Relaxed structures: amorphous SiO2/HfO2 with an oxide layer of 75% Ho and 25% Ga

Each slab has the added oxide between SiO2 below and HfO2 above. Learned potentials melted, quenched and relaxed it. DFT then relaxed only its middle, for up to 12 steps.

A slab (Ga2Hf24Ho6O108Si24), relaxed in r2SCAN:
164
Lattice="10.5 0 0 0 10.5 0 0 0 29" pbc="T T F"
O 8.038 7.598 5.245
O 1.297 8.131 5.33
O 9.515 9.741 5.267
O 1.614 5.299 5.447
O 1.598 0.231 5.494
O 8.597 4.931 5.63
O 2.584 2.646 5.744
O 6.602 9.758 5.723
Si 0.568 9.525 5.827
Si 8.099 9.102 5.874
O 4.185 0.449 6.205
O 0.085 3.268 6.242
Si 8.619 6.443 6.208
Si 1.216 6.733 6.171
Si 2.69 1.112 6.327
Si 1.607 3.85 6.252
O 10.165 6.702 6.61
Si 9.147 3.828 6.706
O 7.977 2.748 6.872
Si 5.559 10.349 6.863
O 2.138 6.81 7.506
O 8.351 9.051 7.486
O 0.426 9.484 7.454
O 6.371 1.012 7.61
O 7.773 6.522 7.581
O 2.039 4.202 7.77
O 2.243 1.185 7.896
O 9.152 0.88 8.072
Si 7.746 1.691 8.067
O 5.19 9.317 8.095
O 9.245 4.48 8.214
Si 9.56 9.828 8.242
Si 2.451 5.575 8.518
O 6.657 4.666 8.841
Si 8.066 5.465 8.762
O 4.051 5.562 8.764
Si 2.449 0.407 9.366
O 3.219 9.445 9.426
O 7.545 2.315 9.502
Si 5.428 5.699 9.573
Si 4.81 8.915 9.568
O 5.373 7.362 9.779
O 9.233 9.452 9.774
O 1.777 5.53 9.983
O 1.062 10.397 10.036
O 8.422 6.038 10.223
O 2.971 1.461 10.512
O 5.324 9.882 10.744
O 0.917 7.773 10.753
Si 7.755 2.334 11.074
O 5.534 5.128 11.103
Si 1.257 6.289 11.302
Si 1.113 9.297 11.251
Si 8.84 9.879 11.296
O 8.457 0.962 11.524
O 8.628 3.652 11.455
Si 8.791 5.255 11.599
O 6.287 2.548 11.718
O 7.749 8.888 11.835
O 3.806 3.439 11.923
O 10.381 5.566 11.856
Si 2.92 2.094 12.039
Si 5.345 3.823 12.046
O 10.28 9.707 12.098
O 2.463 9.297 12.18
Ga 4.303 9.917 12.221
O 1.552 2.54 12.739
O 2.091 6.292 12.677
O 8.095 5.859 12.927
O 3.728 1.006 13.026
O 4.873 8.441 13.159
Ho 7.058 7.967 13.524
O 5.742 4.205 13.586
Ho 2.913 7.89 13.907
O 0.727 8.266 14.107
O 0.657 0.555 14.203
Ga 0.371 2.466 14.159
Ho 10.363 6.221 14.166
O 9.646 3.808 14.347
O 8.789 9.46 14.301
Si 10.397 9.642 14.448
O 3.768 3.103 15.147
Si 5.138 3.861 15.104
Ho 7.83 4.695 15.105
O 8.466 6.852 15.246
Ho 2.897 1.125 15.271
O 6.319 8.972 15.45
O 3.353 9.425 15.477
O 6.351 2.92 15.75
O 5.474 5.372 15.697
O 1.139 2.392 15.879
O 0.678 5.811 16.022
O 10.479 9.555 16.148
Ho 8.28 8.844 16.336
Hf 4.866 9.22 16.711
O 4.649 0.808 16.984
O 4.254 7.331 17.264
O 7.6 4.69 17.37
O 7.389 0.519 17.489
O 2.161 0.584 17.582
Hf 6.014 2.119 17.622
Hf 5.747 5.912 17.682
O 6.986 7.591 17.718
Hf 1.041 2.417 17.839
O 2.269 4.123 17.798
O 5.112 3.974 17.923
Hf 0.833 5.675 17.914
O 1.579 7.677 17.917
Hf 0.765 9.565 17.961
O 10.187 3.819 18.268
O 9.369 9.035 18.477
O 10.26 0.929 18.562
O 9.595 6.194 18.908
O 4.388 9.333 18.854
Hf 8.459 4.36 19.086
Hf 3.24 7.569 19.143
Hf 8.405 0.477 19.169
Hf 3.433 0.562 19.235
O 4.711 2.088 19.348
Hf 3.598 4.034 19.284
O 4.491 5.936 19.348
Hf 8.169 7.604 19.312
O 7.542 2.418 19.396
O 2.115 2.329 19.677
O 2.004 5.847 19.722
O 7.128 5.834 19.731
O 1.955 9.458 19.735
O 7.269 9.404 19.825
O 3.187 0.62 21.362
O 8.437 0.62 21.367
O 3.184 4.12 21.365
O 8.437 4.119 21.369
O 3.187 7.62 21.361
O 8.438 7.618 21.367
O 0.658 0.62 21.555
O 5.909 0.62 21.559
O 0.657 4.12 21.559
O 5.907 4.118 21.558
O 0.658 7.62 21.558
O 5.911 7.618 21.558
Hf 1.773 2.371 21.846
Hf 1.772 5.871 21.845
Hf 7.024 5.868 21.849
Hf 1.774 9.37 21.844
Hf 7.025 9.369 21.849
Hf 7.024 2.37 21.851
Hf 4.437 0.618 22.948
Hf 9.69 0.618 22.95
Hf 4.436 4.117 22.949
Hf 4.437 7.618 22.946
Hf 9.687 4.119 22.953
Hf 9.688 7.619 22.951
O 3.141 2.371 23.321
O 8.393 2.371 23.326
O 3.14 5.874 23.32
O 8.391 5.871 23.325
O 3.142 9.373 23.318
O 8.393 9.372 23.324
O 0.335 2.368 23.372
O 5.584 2.369 23.376
O 0.334 5.87 23.374
O 5.582 5.867 23.371
O 0.335 9.37 23.371
O 5.584 9.368 23.371

A slab (Ga2Hf24Ho6O108Si24), relaxed in r2SCAN:
164
Lattice="10.5 0 0 0 10.5 0 0 0 29" pbc="T T F"
O 3.55 8.438 5.191
O 6.117 7.909 5.252
O 8.722 7.001 5.423
O 0.806 8.001 5.385
O 2.307 5.9 5.632
O 5.354 0.035 5.85
Si 2.321 7.546 5.813
O 6.654 5.325 5.893
Si 4.986 8.916 5.877
Si 7.18 6.887 5.983
O 6.625 2.439 6.255
Si 10.06 7.42 6.289
O 7.717 10.283 6.719
Si 6.469 0.862 6.775
O 0.992 3.598 6.826
Si 6.401 3.985 6.836
Si 1.484 5.181 6.88
O 0.138 6.085 7.05
O 9.618 8.591 7.341
O 4.889 4.062 7.405
O 2.421 7.739 7.428
O 7.299 7.582 7.469
O 4.834 8.659 7.484
Si 8.091 9.01 7.706
O 7.447 4.266 8.035
O 2.571 5.163 8.106
Si 1.266 2.675 8.161
O 0.709 1.144 8.273
Si 3.432 8.661 8.278
O 2.777 10.134 8.271
O 6.251 1.048 8.4
O 2.889 2.609 8.352
Si 3.678 4.028 8.472
O 8.008 9.78 9.176
Si 1.513 10.476 9.228
O 8.422 2.116 9.303
Si 7.438 0.794 9.488
O 0.672 3.504 9.461
Si 7.895 3.685 9.471
O 3.808 8.178 9.755
O 4.103 4.311 9.99
O 8.85 4.872 10
O 1.384 8.935 9.961
O 1.502 0.813 10.618
O 6.685 3.526 10.557
Si 2.673 8.354 10.921
O 6.786 0.937 10.988
Si 0.62 3.519 11.086
O 9.573 7.304 11.262
Si 3.697 3.754 11.437
Si 9.178 5.709 11.367
O 10.189 2.29 11.621
Si 6.288 2.369 11.601
O 2.162 3.301 11.618
O 9.755 10.065 11.609
O 4.613 2.376 11.679
O 2.756 6.867 11.65
Si 0.331 0.793 11.795
O 0.085 4.912 11.787
O 3.024 9.391 12.066
O 7.918 5.599 12.334
Si 9.462 8.579 12.315
O 4.054 4.785 12.59
Si 3.887 6.401 12.8
O 5.377 6.968 12.948
Ho 3.504 0.721 12.976
O 1.208 0.772 13.133
O 6.818 2.604 13.089
O 8.011 8.453 13.079
O 0.136 8.451 13.431
O 5.136 10.076 13.724
Hf 7.187 6.573 13.916
O 9.094 0.517 14.239
O 3.139 6.744 14.193
Ho 0.931 6.633 14.426
Ho 7.051 10.01 14.475
Si 6.354 2.956 14.643
O 9.095 6.317 14.648
O 4.833 2.365 14.74
O 9.389 3.284 14.906
Ho 0.679 10.126 14.864
O 2.903 0.21 15.038
O 6.656 4.506 15.052
Ho 4.053 8.639 15.107
Si 9.108 1.767 15.29
O 6.435 8.051 15.311
O 7.343 1.8 15.488
O 1.602 8.259 15.675
Ga 9.354 4.882 15.78
Ga 4.03 1.316 16.091
O 0.678 5.211 16.066
O 10.28 1.139 16.287
O 5.429 0.09 16.56
O 2.947 2.245 17.291
O 8.444 5.524 17.289
O 4.116 8.314 17.313
O 5.451 2.895 17.443
O 7.88 10.09 17.424
Ho 6.393 8.374 17.516
O 2.574 10.125 17.636
O 8.046 2.862 17.681
O 2.768 6.232 17.732
O 5.863 6.33 17.711
Hf 1.793 8.162 17.69
Hf 6.695 1.272 17.792
O 0.466 3.04 17.908
Hf 6.609 4.509 17.869
Hf 1.204 1.109 17.991
O 0.209 9.543 18.012
Hf 1.218 4.937 18.069
O 0.283 6.853 18.286
O 5.136 1.007 19.135
Hf 3.948 2.831 19.065
Hf 9.062 6.269 19.113
Hf 4.268 6.551 19.051
Hf 3.943 9.839 19.14
Hf 9.082 9.967 19.08
Hf 9.361 2.932 19.198
O 5.06 4.594 19.274
O 10.292 1.127 19.433
O 8.145 8.106 19.359
O 2.522 4.304 19.512
O 5.309 8.33 19.472
O 7.791 1.101 19.566
O 2.559 1.178 19.633
O 7.745 4.633 19.596
O 10.297 4.728 19.551
O 2.639 8.164 19.596
O 3.728 2.867 21.238
O 8.977 2.865 21.237
O 3.729 6.356 21.237
O 8.977 6.362 21.236
O 3.731 9.857 21.233
O 8.983 9.859 21.236
O 1.198 2.86 21.428
O 6.449 2.862 21.431
O 1.199 6.359 21.428
O 6.45 6.359 21.433
O 1.204 9.86 21.435
O 6.454 9.858 21.425
Hf 2.315 1.111 21.718
Hf 7.567 1.112 21.713
Hf 2.318 4.611 21.719
Hf 7.567 4.611 21.719
Hf 2.318 8.109 21.715
Hf 7.57 8.109 21.719
Hf 4.98 2.86 22.824
Hf 10.229 2.86 22.822
Hf 4.981 6.358 22.825
Hf 10.232 6.359 22.822
Hf 4.983 9.857 22.817
Hf 10.23 9.859 22.824
O 0.874 1.111 23.246
O 3.684 1.112 23.188
O 6.125 1.107 23.238
O 8.931 1.114 23.19
O 0.878 4.607 23.245
O 3.685 4.617 23.198
O 6.129 4.606 23.249
O 8.935 4.617 23.195
O 0.88 8.107 23.245
O 3.687 8.11 23.187
O 6.13 8.111 23.245
O 8.938 8.112 23.194

A slab (Ga2Hf24Ho6O108Si24), relaxed in r2SCAN:
164
Lattice="10.5 0 0 0 10.5 0 0 0 29" pbc="T T F"
O 10.174 3.996 5.288
O 0.719 6.55 5.356
O 10.313 9.225 5.449
O 7.575 3.194 5.59
O 9.475 1.37 5.679
O 2.319 4.42 5.667
O 6.128 1.006 5.766
O 4.923 3.544 5.941
Si 0.816 5 5.92
Si 9.132 2.937 5.997
Si 0.765 8.012 6.06
O 2.261 8.677 6.12
O 4.152 6.164 6.209
Si 10.264 0.127 6.333
Si 6.217 2.586 6.267
O 5.412 8.695 6.343
Si 3.755 4.588 6.439
O 3.888 0.28 6.519
O 1.303 0.606 6.549
Si 5.433 10.312 6.66
Si 2.505 10.096 6.922
Si 4.936 7.294 7.085
O 0.504 5.069 7.518
O 6.242 6.45 7.532
O 9.269 3.171 7.601
O 0.287 7.834 7.604
O 9.679 10.195 7.796
O 6.409 2.52 7.892
O 3.454 4.271 8.003
O 8.171 8.088 7.954
O 6.099 10.469 8.143
Si 9.75 4.507 8.386
O 4.032 7.667 8.389
Si 9.619 8.668 8.354
O 8.523 5.543 8.512
Si 7.463 6.754 8.525
O 2.544 9.824 8.514
Si 6.594 1.3 8.954
Si 3.216 8.683 9.446
O 8.102 1.195 9.573
Si 3.19 4.205 9.627
O 1.731 3.444 9.668
O 9.823 8.435 9.925
O 9.812 4.092 9.952
O 7.012 6.861 10.062
O 1.916 8.084 10.215
O 5.747 1.546 10.279
O 3.402 5.643 10.255
Si 0.488 3.159 10.608
O 4.301 8.877 10.586
O 10.425 1.653 10.677
O 3.96 3.196 10.664
O 6.383 4.19 10.846
Ho 4.984 6.892 10.913
Si 0.501 7.863 10.883
Si 8.856 1.319 10.992
Si 5.464 2.896 11.139
O 0.351 6.255 11.118
Ho 7.903 5.435 11.606
O 8.782 10.435 11.822
O 8.335 2.52 12.011
O 0.606 3.729 12.118
O 0.173 8.563 12.303
Si 0.632 5.351 12.46
O 6.317 6.59 12.581
O 5.801 2.441 12.704
Si 9.766 9.781 12.928
O 2.086 5.57 13.088
Si 7.284 2.78 13.28
O 9.769 5.604 13.279
O 0.355 0.277 13.564
O 7.377 4.368 13.689
O 4.462 4.833 14.095
Ga 5.953 5.812 14.191
O 8.984 9.178 14.221
Si 2.866 4.701 14.287
O 2.343 3.197 14.399
O 7.907 1.947 14.524
Ho 0.569 2.13 14.646
O 2.324 8.165 15.119
Ho 8.994 5.517 15.301
O 7.142 6.646 15.3
Ho 0.532 9.117 15.438
O 2.374 5.521 15.599
Ho 7.559 8.712 15.832
O 10.005 3.625 15.857
Si 2.895 7 16.041
O 6.377 0.117 16.142
O 4.528 7.045 16.076
O 9.97 7.267 16.122
Ga 7.47 1.581 16.231
O 0.489 0.658 16.257
O 6.498 2.433 17.526
O 8.841 1.751 17.615
O 2.279 7.056 17.597
O 8.785 9.352 17.591
O 8.948 5.394 17.698
O 6.334 8.625 17.71
Hf 5.123 0.042 17.832
O 3.985 1.823 17.839
Hf 10.082 3.593 17.843
O 6.286 5.303 17.825
O 0.766 8.942 17.807
O 3.831 9.084 17.775
O 3.879 5.21 17.938
Hf 5.087 7.017 18.035
Hf 0.009 6.965 18.098
Hf 10.379 0.257 18.157
Hf 5.05 3.654 18.29
O 0.922 2.244 18.444
O 0.856 5.028 18.402
Hf 2.41 8.813 19.224
O 6.536 0.207 19.266
Hf 7.643 5.429 19.314
Hf 2.517 5.595 19.338
Hf 7.693 8.899 19.271
Hf 2.63 1.694 19.378
Hf 7.633 1.942 19.368
O 1.376 0.069 19.551
O 6.576 7.119 19.61
O 9.085 7.218 19.616
O 9.01 3.582 19.674
O 3.889 0.111 19.802
O 9.034 0.234 19.81
O 3.537 3.597 19.798
O 6.404 3.614 19.783
O 1.253 7.203 19.793
O 3.874 7.183 19.754
O 2.666 1.905 21.442
O 7.917 1.907 21.446
O 2.658 5.391 21.444
O 7.908 5.391 21.446
O 2.665 8.895 21.443
O 7.917 8.895 21.444
O 5.191 1.9 21.639
O 10.441 1.897 21.636
O 5.184 5.399 21.645
O 10.434 5.393 21.641
O 5.187 8.896 21.64
O 10.441 8.892 21.633
Hf 4.076 0.149 21.928
Hf 9.327 0.144 21.926
Hf 4.07 3.648 21.931
Hf 9.317 3.644 21.932
Hf 4.071 7.146 21.932
Hf 9.322 7.142 21.929
Hf 1.408 1.896 23.024
Hf 6.659 1.899 23.029
Hf 1.403 5.392 23.028
Hf 6.654 5.397 23.032
Hf 1.407 8.892 23.024
Hf 6.657 8.896 23.026
O 2.699 0.148 23.392
O 7.95 0.149 23.393
O 2.694 3.645 23.402
O 7.944 3.648 23.407
O 2.695 7.144 23.399
O 7.947 7.144 23.397
O 0.26 0.142 23.451
O 5.51 0.148 23.454
O 0.253 3.643 23.458
O 5.503 3.648 23.46
O 0.256 7.145 23.456
O 5.506 7.151 23.462

A slab (Ga2Hf24Ho6O108Si24), relaxed in r2SCAN:
164
Lattice="10.5 0 0 0 10.5 0 0 0 29" pbc="T T F"
O 3.506 0.895 5.135
O 6.03 0.002 5.262
O 0.724 1.404 5.285
O 8.492 1.073 5.363
O 3.828 8.836 5.574
Si 4.524 10.298 5.798
Si 2.151 1.126 6.018
Si 9.848 1.529 6.142
O 1.508 7.546 6.135
Si 7.138 0.727 6.208
O 4.62 3.964 6.247
O 7.426 4.479 6.191
O 1.972 4.996 6.344
O 9.909 5.659 6.425
O 9.697 3.078 6.549
Si 2.565 8.672 6.618
O 1.912 10.171 6.739
O 6.497 2.115 6.778
Si 6.124 3.7 6.85
Si 0.924 6.165 6.809
O 2.488 2.455 6.914
Si 3.104 3.962 6.914
Si 8.919 4.444 6.897
O 4.598 0.019 7.436
O 7.571 10.186 7.391
O 9.974 0.565 7.455
O 3.237 8.404 8.092
Si 8.942 10.105 8.273
O 6.092 4.233 8.393
O 3.309 4.565 8.379
O 0.801 6.593 8.378
O 8.658 4.427 8.515
O 9.435 8.549 8.508
Si 4.135 9.627 8.721
Si 0.007 7.643 9.32
O 5.584 9.284 9.416
Si 7.322 4.456 9.46
O 8.219 10.472 9.703
O 3.162 10.304 9.822
Si 3.1 4.655 9.969
O 0.99 8.725 9.994
O 7.201 5.945 10.081
Si 6.887 9.705 10.337
O 9.661 6.875 10.446
O 1.951 5.776 10.459
O 2.964 3.27 10.731
O 7.394 3.387 10.675
Si 2.215 9.389 10.78
O 4.235 5.543 10.916
Si 8.136 6.89 10.992
O 7.478 8.349 11.006
O 3.156 8.14 11.299
Si 3.022 6.55 11.43
O 6.334 0.178 11.487
O 1.647 10.286 11.974
Ga 7.362 3.277 12.464
O 8.263 6.287 12.488
Ho 3.505 3.514 12.748
O 2.725 6.186 12.997
O 5.712 4.023 13.054
O 4.14 1.346 13.17
Ga 2.411 0.703 13.277
O 0.294 5.615 13.296
Hf 5.876 0.346 13.368
O 7.291 1.782 13.623
O 1.688 2.455 13.648
O 8.705 3.977 13.563
Si 9.196 5.552 13.59
O 5.804 8.851 13.645
Si 1.433 6.537 14.001
O 0.897 8.065 14.115
Si 5.517 4.624 14.562
O 5.732 6.254 14.587
Si 5.353 7.865 14.833
O 4.013 4.199 14.924
O 2.142 10.437 14.91
O 8.968 6.213 15.026
O 10.362 1.303 15.226
Si 1.089 2.37 15.185
O 3.821 8.084 15.204
Hf 0.243 9.631 15.185
O 8.74 9.674 15.215
O 5.723 0.344 15.53
Ho 8.349 2.554 15.484
O 1.957 6.112 15.472
O 6.627 4.103 15.614
O 0.32 3.778 15.657
O 6.369 8.063 16.129
O 2.378 2.301 16.164
Ho 3.722 0.566 16.421
Ho 7.42 6.063 16.351
Hf 7.294 9.899 16.452
Ho 2.843 4.391 16.798
Hf 2.559 7.695 16.758
O 0.739 8.9 16.915
O 7.832 1.218 17.234
O 8.77 4.137 17.175
Si 10.374 4.372 17.16
O 0.344 5.873 17.507
O 3.763 6.313 17.494
O 3.693 9.222 17.532
O 0.857 3.561 18.163
O 0.964 0.692 18.268
O 7.751 9.314 18.331
O 4.262 4.002 18.38
O 4.358 0.973 18.485
O 7.609 6.328 18.478
O 1.921 7.722 18.848
Hf 0.708 9.394 19.061
Hf 7.85 0.907 19.343
Ho 7.83 4.156 19.337
Hf 4.341 5.974 19.423
Hf 4.338 9.571 19.394
O 9.181 2.432 19.527
Hf 0.661 6.229 19.526
O 5.386 7.772 19.479
Hf 0.704 2.069 19.603
O 6.512 2.408 19.562
O 9.799 7.823 19.594
Hf 4.441 2.537 19.706
Hf 7.702 7.821 19.663
O 2.499 5.392 20.045
O 2.526 2.576 20.126
O 5.921 4.997 20.12
O 9.636 5.067 20.105
O 2.484 9.955 20.092
O 6.145 10.26 20.102
O 9.618 10.404 20.051
O 0.795 1.188 21.675
O 4.291 1.186 21.679
O 7.794 1.187 21.68
O 0.797 6.437 21.671
O 4.282 6.438 21.671
O 7.787 6.436 21.667
O 0.796 3.91 21.873
O 4.294 3.91 21.871
O 7.798 3.912 21.869
O 0.79 9.162 21.866
O 4.289 9.161 21.872
O 7.791 9.161 21.863
Hf 2.544 5.028 22.159
Hf 6.044 5.027 22.153
Hf 9.547 5.025 22.156
Hf 2.54 10.278 22.16
Hf 6.041 10.278 22.163
Hf 9.542 10.278 22.159
Hf 0.796 2.439 23.263
Hf 4.295 2.441 23.262
Hf 7.796 2.444 23.262
Hf 0.79 7.692 23.256
Hf 4.287 7.689 23.256
Hf 7.789 7.691 23.252
O 2.543 1.147 23.634
O 6.044 1.148 23.636
O 9.549 1.148 23.632
O 2.541 6.398 23.633
O 6.037 6.398 23.622
O 9.54 6.4 23.623
O 2.547 3.59 23.689
O 6.048 3.591 23.682
O 9.545 3.591 23.689
O 2.536 8.841 23.686
O 6.042 8.838 23.684
O 9.537 8.84 23.683

A slab (Ga2Hf24Ho6O108Si24), relaxed in r2SCAN:
164
Lattice="10.5 0 0 0 10.5 0 0 0 29" pbc="T T F"
O 4.682 3.587 5.219
O 3.889 1.062 5.303
O 7.399 4.626 5.331
O 5.248 6.187 5.296
O 4.439 8.883 5.393
O 0.279 1.008 5.736
O 2.062 2.992 5.656
Si 5.783 4.693 5.714
Si 3.622 2.554 5.942
O 9.86 3.636 5.907
O 8.658 9.953 5.992
O 9.553 6.292 6.065
Si 5.192 7.603 6.091
Si 4.602 10.347 6.1
Si 0.587 2.57 6.228
Si 8.778 4.847 6.231
O 6.201 0.14 6.268
O 6.732 8.081 6.368
O 0.325 8.695 6.503
Si 10.162 10.208 6.533
Si 7.301 9.563 6.771
Si 10.303 7.266 7.156
O 5.727 4.439 7.307
O 4.367 7.405 7.461
O 3.867 2.398 7.562
O 4.069 10.345 7.645
O 0.714 2.523 7.843
O 8.222 4.952 7.778
O 1.017 6.368 7.772
O 10.142 0.188 8.087
O 9.318 7.638 8.401
O 7.586 9.566 8.373
Si 6.739 4.906 8.464
Si 4.22 1.172 8.588
Si 10.347 1.604 8.854
Si 4.479 6.776 8.935
O 8.93 2.439 9.003
O 5.918 6.094 9.113
O 5.722 1.339 9.196
O 3.164 5.939 9.233
Si 8.356 8.517 9.324
Si 1.568 6.188 9.355
O 6.85 3.856 9.682
O 3.222 0.973 9.815
O 4.65 8.058 9.955
O 1.199 7.576 10.145
Si 8.149 3.112 10.242
O 7.282 7.802 10.263
O 0.28 1.363 10.368
O 1.155 4.942 10.356
O 9.456 9.108 10.392
Si 6.104 1.071 10.75
Si 5.908 8.424 10.911
O 6.354 10.008 10.995
O 7.584 1.772 11.105
O 2.968 3.158 11.112
O 8.958 4.091 11.23
Si 0.015 8.025 11.166
Si 3.323 1.593 11.325
O 9.639 6.702 11.405
Si 1.973 4.295 11.641
Ho 9.531 0.415 11.744
O 4.946 1.626 11.707
Si 8.875 5.468 12.152
O 2.53 0.73 12.369
O 2.835 5.484 12.35
O 5.601 7.984 12.399
O 0.372 9.004 12.386
O 7.356 5.831 12.481
O 1.115 3.568 12.843
O 10.075 0.946 13.643
O 9.62 5.299 13.552
Si 3.309 5.63 13.911
Hf 6.441 6.957 13.862
Ho 1.506 10.235 13.899
O 4.943 5.484 14.124
O 7.936 8.549 14.338
Si 1.491 3.342 14.427
O 2.764 6.959 14.572
O 2.784 4.28 14.704
O 1.848 1.815 14.9
O 7.978 3.339 15.241
O 5.442 8.183 15.215
O 0.219 3.653 15.405
Hf 9.101 4.989 15.409
O 3.122 9.92 15.394
Ho 9.513 1.713 15.532
Ho 5.83 3.848 15.515
O 7.279 5.925 15.537
Ga 9.338 8.39 15.53
O 10.221 6.84 15.838
O 10.459 9.852 15.844
O 4.736 2.106 15.936
Hf 6.746 9.462 15.921
O 7.642 0.749 16.002
Ga 3.264 1.141 16.004
Ho 3.529 7.966 16.265
O 8 8.33 16.982
O 1.711 8.205 17.397
O 2.074 0.779 17.515
O 5.64 4.717 17.479
O 9.235 5.298 17.617
O 2.077 5.448 17.584
O 5.937 10.214 17.632
Hf 0.484 6.565 17.723
Ho 6.904 6.456 17.809
Hf 0.641 9.81 17.84
O 8.923 2.57 17.932
O 4.944 7.765 18.044
Hf 7.505 1.116 18.082
O 9.182 10.385 18.169
O 10.283 8.068 18.868
O 6.359 2.307 19.06
O 3.577 2.944 19.078
Hf 9.324 4.017 19.211
O 0.857 2.938 19.283
Hf 5.451 3.959 19.32
Hf 2.238 4.501 19.292
Hf 5.423 9.217 19.306
Hf 2.28 1.405 19.401
O 7.087 7.852 19.529
Hf 8.673 8.951 19.511
O 7.414 4.97 19.653
O 0.365 5.447 19.712
O 0.728 0.128 19.765
O 3.89 0.063 19.809
O 7.262 10.461 19.849
O 3.958 5.369 19.893
O 2.147 4.054 21.473
O 5.646 4.053 21.473
O 9.141 4.055 21.476
O 2.157 9.304 21.47
O 5.658 9.303 21.474
O 9.152 9.306 21.47
O 2.149 1.333 21.663
O 5.651 1.332 21.67
O 9.15 1.336 21.667
O 2.151 6.582 21.667
O 5.653 6.583 21.669
O 9.152 6.583 21.668
Hf 0.4 0.221 21.949
Hf 3.9 0.219 21.953
Hf 7.401 0.219 21.956
Hf 0.4 5.47 21.956
Hf 3.901 5.47 21.954
Hf 7.4 5.468 21.957
Hf 2.147 2.805 23.056
Hf 5.647 2.807 23.059
Hf 9.147 2.805 23.06
Hf 2.154 8.057 23.055
Hf 5.655 8.056 23.06
Hf 9.154 8.056 23.057
O 0.393 4.101 23.43
O 3.896 4.104 23.431
O 7.39 4.101 23.434
O 0.403 9.352 23.422
O 3.905 9.355 23.431
O 7.406 9.352 23.433
O 0.399 1.658 23.48
O 3.895 1.661 23.479
O 7.399 1.659 23.484
O 0.404 6.91 23.483
O 3.902 6.913 23.479
O 7.404 6.909 23.485

A slab (Ga2Hf24Ho6O108Si24), relaxed in r2SCAN:
164
Lattice="10.5 0 0 0 10.5 0 0 0 29" pbc="T T F"
O 6.951 3.549 5.25
O 6.337 0.711 5.319
O 4.456 2.57 5.62
O 8.089 6.135 5.575
O 9.718 8.455 5.632
Si 6.037 2.273 5.761
O 7.079 8.586 5.802
O 1.895 8.942 5.784
O 0.237 0.528 5.927
Si 7.242 4.876 6.222
Si 8.378 7.651 6.167
Si 0.393 9.435 6.226
Si 6.135 9.835 6.241
O 2.039 2.406 6.257
O 3.613 6.975 6.311
O 4.548 9.423 6.291
O 5.799 5.492 6.616
Si 3.227 8.515 6.639
O 9.952 2.892 6.748
Si 0.662 1.818 6.833
Si 3.451 2.865 6.876
O 3.433 4.455 7.158
Si 4.321 5.8 7.182
O 6.229 2.314 7.359
O 8.01 4.345 7.567
O 6.647 10.227 7.738
O 8.595 7.397 7.755
O 0.296 9.447 7.839
Si 8.977 3.139 8.03
O 2.76 8.645 8.213
O 3.767 2.085 8.293
Si 6.831 1.205 8.359
O 0.946 1.65 8.443
O 8.358 1.677 8.461
O 4.397 6.359 8.678
Si 1.286 8.733 8.9
O 0.512 7.299 9.077
Si 9.359 7.256 9.189
O 9.856 3.613 9.285
O 5.929 1.302 9.688
Si 0.627 2.674 9.661
Si 4.338 1.618 9.759
O 1.841 3.705 9.899
O 8.902 8.593 9.984
O 9.003 6.004 10.065
Si 4.856 6.295 10.245
O 1.336 9.634 10.233
O 3.63 0.307 10.408
O 6.063 5.315 10.489
O 4.171 2.915 10.728
O 0.227 1.874 11.013
Si 3 3.989 10.985
O 5.103 7.762 10.963
Ho 7.908 4.623 11.132
O 3.569 5.537 11.059
O 8.237 2.545 11.316
Si 2.469 10.095 11.334
Si 8.793 8.835 11.568
O 8.705 10.445 11.612
Si 9.253 1.432 11.743
O 2.675 8.67 12.137
O 7.435 8.127 12.158
O 2.051 0.67 12.442
Si 5.823 8.259 12.376
O 10.026 8.258 12.427
O 2.372 3.803 12.455
Ga 1.198 7.744 12.617
O 5.654 9.784 13.036
O 9.833 1.546 13.284
Hf 1.295 2.299 13.275
O 8.041 4.651 13.29
O 1.515 6.234 13.472
O 5.235 7.253 13.531
Ho 3.684 5.616 13.612
O 7.112 1.702 13.675
Si 6.096 0.54 14.085
O 0.062 3.711 14.331
O 4.584 3.867 14.35
O 4.685 1.185 14.549
Hf 8.605 2.779 14.487
Ga 7.754 5.666 14.696
O 2.398 2.365 14.834
Si 4.011 2.567 15.108
Hf 0.865 5.232 15.359
O 6.718 10.254 15.371
O 7.318 7.118 15.508
O 2.778 5.764 15.609
Ho 5.511 8.422 15.563
O 10.195 6.769 15.707
O 8.148 4.288 15.862
O 9.42 9.375 16.012
O 3.437 8.694 16.145
O 8.669 1.799 16.198
O 4.024 2.646 16.721
Si 10.077 8.08 16.657
O 5.103 6.896 17.081
Hf 8.031 10.458 17.076
O 1.055 4.484 17.235
Hf 3.212 6.926 17.305
O 1.032 8.362 17.43
O 6.673 8.902 17.649
Hf 7.835 3.341 17.747
O 6.182 4.574 17.717
Ho 7.281 6.583 17.685
Ho 2.611 10.022 17.675
O 1.562 1.481 17.814
O 6.853 1.481 17.881
Hf 2.62 3.26 18.032
O 9.252 7.681 18.04
O 8.597 5.102 18.459
O 3.385 5.211 18.492
O 4.405 0.03 18.628
O 9.445 10.346 18.674
O 9.396 2.752 18.88
O 3.449 8.189 18.873
Ho 0.002 4.857 19.233
Hf 0.199 1.389 19.308
Hf 5.359 8.69 19.268
Hf 5.55 1.455 19.389
O 4.106 2.935 19.39
Hf 5.168 4.749 19.371
Hf 0.079 8.515 19.397
O 6.18 6.731 19.691
O 1.374 3.158 19.81
O 0.966 6.784 19.809
O 1.335 10.08 19.782
O 6.633 3.244 19.862
O 6.534 10.213 19.971
O 0.075 1.453 21.487
O 5.324 1.453 21.494
O 0.075 4.954 21.489
O 5.324 4.953 21.495
O 0.076 8.452 21.489
O 5.325 8.452 21.494
O 2.602 1.448 21.689
O 7.85 1.448 21.69
O 2.602 4.948 21.688
O 7.851 4.949 21.689
O 2.603 8.448 21.686
O 7.853 8.447 21.69
Hf 1.49 3.198 21.972
Hf 6.739 3.199 21.978
Hf 1.49 6.698 21.972
Hf 6.739 6.698 21.978
Hf 1.49 10.198 21.973
Hf 6.739 10.197 21.979
Hf 4.075 1.447 23.079
Hf 9.327 1.448 23.073
Hf 4.074 4.947 23.078
Hf 9.326 4.948 23.074
Hf 4.075 8.447 23.077
Hf 9.327 8.446 23.076
O 0.122 3.199 23.445
O 0.123 6.701 23.447
O 0.122 10.202 23.446
O 2.93 3.199 23.5
O 5.371 3.2 23.452
O 8.182 3.199 23.5
O 2.929 6.698 23.499
O 5.37 6.701 23.452
O 8.181 6.697 23.503
O 2.93 10.198 23.501
O 5.371 10.2 23.451
O 8.182 10.198 23.502
